Relaxed structures from a DFT study of AlH(CH3)Br adsorbed on Al/Sc-terminated Al3Sc(111)

They can include metastable forms and reference structures, such as a clean host or a free molecule. Learned potentials proposed many of the starting structures, and made any amorphous part.

A slab (Al49BrCH4Sc16), relaxed in rev-vdW-DF2 with the first 32 atoms held:
71
Lattice="11.5808 0 0 -5.7904 10.0292 0 0 0 25" pbc="T T F"
Sc 0 0 6
Al 2.895 0 6
Sc 5.79 0 6
Al 8.686 0 6
Al -1.448 2.507 6
Al 1.448 2.507 6
Al 4.343 2.507 6
Al 7.238 2.507 6
Sc -2.895 5.015 6
Al 0 5.015 6
Sc 2.895 5.015 6
Al 5.79 5.015 6
Al -4.343 7.522 6
Al -1.448 7.522 6
Al 1.448 7.522 6
Al 4.343 7.522 6
Al 1.448 0.836 8.364
Al 4.343 0.836 8.364
Al 7.238 0.836 8.364
Al 10.133 0.836 8.364
Sc 0 3.343 8.364
Al 2.895 3.343 8.364
Sc 5.79 3.343 8.364
Al 8.686 3.343 8.364
Al -1.448 5.85 8.364
Al 1.448 5.85 8.364
Al 4.343 5.85 8.364
Al 7.238 5.85 8.364
Sc -2.895 8.358 8.364
Al 0 8.358 8.364
Sc 2.895 8.358 8.364
Al 5.79 8.358 8.364
Sc 8.698 1.676 10.702
Al 4.34 4.2 10.721
Sc 0.003 6.677 10.71
Sc 5.784 6.686 10.735
Al -4.346 9.182 10.727
Al 0 1.697 10.758
Sc 2.913 1.668 10.759
Al 5.804 1.692 10.792
Al -1.425 4.16 10.753
Al 1.41 4.151 10.786
Al 7.203 4.163 10.774
Al -2.896 6.723 10.77
Al 2.888 6.725 10.761
Al -1.457 9.175 10.784
Al 1.448 9.196 10.784
Al 4.299 9.172 10.765
Sc 5.767 10.019 13.042
Al 4.38 2.62 13.148
Sc -2.892 5.015 13.051
Sc 2.877 5.029 13.088
Al -2.994 9.934 13.139
Sc 5.772 0.02 13.18
Al 1.481 2.427 13.217
Al -1.409 2.539 13.214
Al 7.285 2.54 13.187
Al 5.797 4.987 13.25
Al -0.05 5.067 13.214
Al -1.471 7.498 13.193
Al 1.464 7.562 13.202
Al 2.89 10.015 13.238
Al -4.342 7.527 13.279
Al 4.315 7.553 13.255
H 2.94 5.026 15.113
Br 4.482 0.939 15.326
Al 1.486 4.194 15.273
H -0.144 3.232 17.012
C 0.816 3.765 17.061
H 1.535 3.127 17.598
H 0.669 4.681 17.653

A slab (Al49BrCH4Sc16), relaxed in rev-vdW-DF2 with the first 32 atoms held:
71
Lattice="11.5808 0 0 -5.7904 10.0292 0 0 0 25" pbc="T T F"
Sc 0 0 6
Al 2.895 0 6
Sc 5.79 0 6
Al 8.686 0 6
Al -1.448 2.507 6
Al 1.448 2.507 6
Al 4.343 2.507 6
Al 7.238 2.507 6
Sc -2.895 5.015 6
Al 0 5.015 6
Sc 2.895 5.015 6
Al 5.79 5.015 6
Al -4.343 7.522 6
Al -1.448 7.522 6
Al 1.448 7.522 6
Al 4.343 7.522 6
Al 1.448 0.836 8.364
Al 4.343 0.836 8.364
Al 7.238 0.836 8.364
Al 10.133 0.836 8.364
Sc 0 3.343 8.364
Al 2.895 3.343 8.364
Sc 5.79 3.343 8.364
Al 8.686 3.343 8.364
Al -1.448 5.85 8.364
Al 1.448 5.85 8.364
Al 4.343 5.85 8.364
Al 7.238 5.85 8.364
Sc -2.895 8.358 8.364
Al 0 8.358 8.364
Sc 2.895 8.358 8.364
Al 5.79 8.358 8.364
Sc 2.894 1.677 10.72
Sc 8.686 1.673 10.725
Al -1.429 4.179 10.75
Sc -0.012 6.694 10.725
Sc 5.788 6.678 10.722
Al 1.428 9.18 10.712
Al 0 1.683 10.781
Al 5.791 1.71 10.768
Al 1.405 4.158 10.775
Al 4.364 4.163 10.763
Al 7.206 4.159 10.775
Al -2.9 6.72 10.763
Al 2.878 6.711 10.762
Al -4.359 9.201 10.777
Al -1.501 9.177 10.768
Al 4.314 9.174 10.818
Sc -0.007 10.021 13.043
Al 8.576 0.001 13.087
Al -1.402 2.608 13.147
Sc -2.887 5.019 13.058
Sc 2.895 4.995 13.055
Sc 11.546 0.003 13.236
Al 1.438 2.547 13.223
Al 5.787 4.955 13.246
Al 4.389 7.408 13.2
Al -4.266 7.518 13.15
Al 1.483 7.537 13.219
Al -2.865 9.994 13.193
Al 4.36 2.512 13.271
Al 7.232 2.504 13.253
Al 0.007 5.015 13.263
Al -1.458 7.531 13.277
H 9.81 0.422 14.36
Al 4.208 8.85 15.377
Br -5.277 9.869 16.056
H 2.029 8.232 16.604
C 2.986 8.687 16.896
H 2.788 9.681 17.326
H 3.444 8.065 17.68

A slab (Al49BrCH4Sc16), relaxed in rev-vdW-DF2 with the first 32 atoms held:
71
Lattice="11.5808 0 0 -5.7904 10.0292 0 0 0 25" pbc="T T F"
Sc 0 0 6
Al 2.895 0 6
Sc 5.79 0 6
Al 8.686 0 6
Al -1.448 2.507 6
Al 1.448 2.507 6
Al 4.343 2.507 6
Al 7.238 2.507 6
Sc -2.895 5.015 6
Al 0 5.015 6
Sc 2.895 5.015 6
Al 5.79 5.015 6
Al -4.343 7.522 6
Al -1.448 7.522 6
Al 1.448 7.522 6
Al 4.343 7.522 6
Al 1.448 0.836 8.364
Al 4.343 0.836 8.364
Al 7.238 0.836 8.364
Al 10.133 0.836 8.364
Sc 0 3.343 8.364
Al 2.895 3.343 8.364
Sc 5.79 3.343 8.364
Al 8.686 3.343 8.364
Al -1.448 5.85 8.364
Al 1.448 5.85 8.364
Al 4.343 5.85 8.364
Al 7.238 5.85 8.364
Sc -2.895 8.358 8.364
Al 0 8.358 8.364
Sc 2.895 8.358 8.364
Al 5.79 8.358 8.364
Sc 2.882 1.666 10.728
Sc 8.687 1.667 10.712
Sc 0.016 6.694 10.701
Al -4.336 9.21 10.729
Al -0.012 1.72 10.76
Al 5.796 1.707 10.759
Al -1.436 4.183 10.787
Al 1.42 4.17 10.769
Al 4.358 4.155 10.767
Al 7.247 4.161 10.755
Al -2.887 6.721 10.808
Al 2.904 6.719 10.773
Sc 5.807 6.688 10.756
Al -1.465 9.187 10.752
Al 1.488 9.178 10.761
Al 4.319 9.179 10.764
Sc -0.016 0.032 13.039
Sc 5.802 0.008 13.043
Sc 2.888 5.008 13.105
Al 5.731 4.966 13.081
Al 4.295 2.423 13.227
Al -1.444 2.534 13.244
Al 1.391 2.519 13.225
Al 7.213 2.504 13.2
Al -0.021 4.995 13.213
Sc 8.661 5.043 13.185
Al -4.375 7.64 13.215
Al -1.382 7.577 13.159
Al 1.476 7.567 13.237
Al 4.328 7.571 13.242
Al -2.909 9.986 13.239
Al 2.883 10.019 13.252
H 2.86 5.053 15.133
Al 4.293 4.189 15.273
Br 7.714 6.235 15.389
H 6.035 3.327 16.947
C 5.055 3.817 17.036
H 4.393 3.158 17.618
H 5.19 4.752 17.601

A slab (Al49BrCH4Sc16), relaxed in rev-vdW-DF2 with the first 32 atoms held:
71
Lattice="11.5808 0 0 -5.7904 10.0292 0 0 0 25" pbc="T T F"
Sc 0 0 6
Al 2.895 0 6
Sc 5.79 0 6
Al 8.686 0 6
Al -1.448 2.507 6
Al 1.448 2.507 6
Al 4.343 2.507 6
Al 7.238 2.507 6
Sc -2.895 5.015 6
Al 0 5.015 6
Sc 2.895 5.015 6
Al 5.79 5.015 6
Al -4.343 7.522 6
Al -1.448 7.522 6
Al 1.448 7.522 6
Al 4.343 7.522 6
Al 1.448 0.836 8.364
Al 4.343 0.836 8.364
Al 7.238 0.836 8.364
Al 10.133 0.836 8.364
Sc 0 3.343 8.364
Al 2.895 3.343 8.364
Sc 5.79 3.343 8.364
Al 8.686 3.343 8.364
Al -1.448 5.85 8.364
Al 1.448 5.85 8.364
Al 4.343 5.85 8.364
Al 7.238 5.85 8.364
Sc -2.895 8.358 8.364
Al 0 8.358 8.364
Sc 2.895 8.358 8.364
Al 5.79 8.358 8.364
Sc 2.888 1.685 10.707
Sc 8.691 1.688 10.71
Al -2.912 6.688 10.729
Al 2.906 6.695 10.725
Sc 5.784 6.686 10.73
Al 0.009 1.705 10.752
Al 5.788 1.682 10.791
Al -1.405 4.169 10.79
Al 1.427 4.172 10.755
Al 4.381 4.158 10.758
Al 7.209 4.164 10.763
Sc -0.002 6.708 10.761
Al -4.314 9.174 10.768
Al -1.47 9.202 10.785
Al 1.469 9.194 10.796
Al 4.313 9.182 10.765
Sc 0.004 0.005 13.046
Sc 2.913 5.003 13.038
Sc 8.683 4.999 13.096
Al -1.579 7.507 13.117
Al 2.852 0.004 13.191
Al 1.42 2.53 13.217
Al 4.351 2.527 13.239
Al 7.198 2.512 13.204
Al 10.112 2.45 13.22
Al 5.774 4.976 13.243
Al 0.047 5.086 13.22
Al 1.569 7.487 13.179
Sc -0.006 10.01 13.183
Al 2.935 10.023 13.166
Al -4.341 7.547 13.254
Al 4.336 7.527 13.268
H 8.652 5.04 15.121
Al -1.473 4.211 15.279
Br 0.115 8.447 15.33
H 0.167 3.254 17.012
C -0.764 3.836 17.065
H -0.55 4.776 17.597
H -1.491 3.266 17.664

A slab (Al49BrCH4Sc16), relaxed in rev-vdW-DF2 with the first 32 atoms held:
71
Lattice="11.5808 0 0 -5.7904 10.0292 0 0 0 25" pbc="T T F"
Sc 0 0 6
Al 2.895 0 6
Sc 5.79 0 6
Al 8.686 0 6
Al -1.448 2.507 6
Al 1.448 2.507 6
Al 4.343 2.507 6
Al 7.238 2.507 6
Sc -2.895 5.015 6
Al 0 5.015 6
Sc 2.895 5.015 6
Al 5.79 5.015 6
Al -4.343 7.522 6
Al -1.448 7.522 6
Al 1.448 7.522 6
Al 4.343 7.522 6
Al 1.448 0.836 8.364
Al 4.343 0.836 8.364
Al 7.238 0.836 8.364
Al 10.133 0.836 8.364
Sc 0 3.343 8.364
Al 2.895 3.343 8.364
Sc 5.79 3.343 8.364
Al 8.686 3.343 8.364
Al -1.448 5.85 8.364
Al 1.448 5.85 8.364
Al 4.343 5.85 8.364
Al 7.238 5.85 8.364
Sc -2.895 8.358 8.364
Al 0 8.358 8.364
Sc 2.895 8.358 8.364
Al 5.79 8.358 8.364
Sc 8.682 1.666 10.716
Al 4.36 4.193 10.737
Sc 0.004 6.678 10.71
Sc 5.788 6.69 10.716
Al -4.331 9.18 10.749
Al -0.003 1.7 10.764
Sc 2.905 1.692 10.766
Al 5.802 1.664 10.759
Al -1.417 4.155 10.766
Al 1.418 4.168 10.753
Al 7.2 4.159 10.77
Al -2.895 6.717 10.772
Al 2.892 6.724 10.765
Al -1.458 9.185 10.796
Al 1.452 9.18 10.78
Al 4.311 9.177 10.766
Sc 2.885 5.007 13.048
Sc 8.684 4.997 13.051
Al -2.902 9.933 13.149
Sc 5.792 10.014 13.064
Al 1.369 2.517 13.168
Al 4.396 2.549 13.245
Al 7.227 2.545 13.166
Al -0.014 4.976 13.25
Al 5.782 5.001 13.217
Al -4.329 7.514 13.244
Al -1.472 7.458 13.211
Al 1.494 7.504 13.198
Sc 0.009 10 13.217
Al 2.939 9.967 13.184
Al -1.446 2.506 13.269
Al 4.334 7.515 13.268
H 3.968 2.566 14.987
Al 3.787 0.887 15.432
Br 6.047 0.156 15.967
H 1.652 1.162 16.827
C 2.637 0.707 17.01
H -3.306 9.672 17.248
H 3.09 1.194 17.886
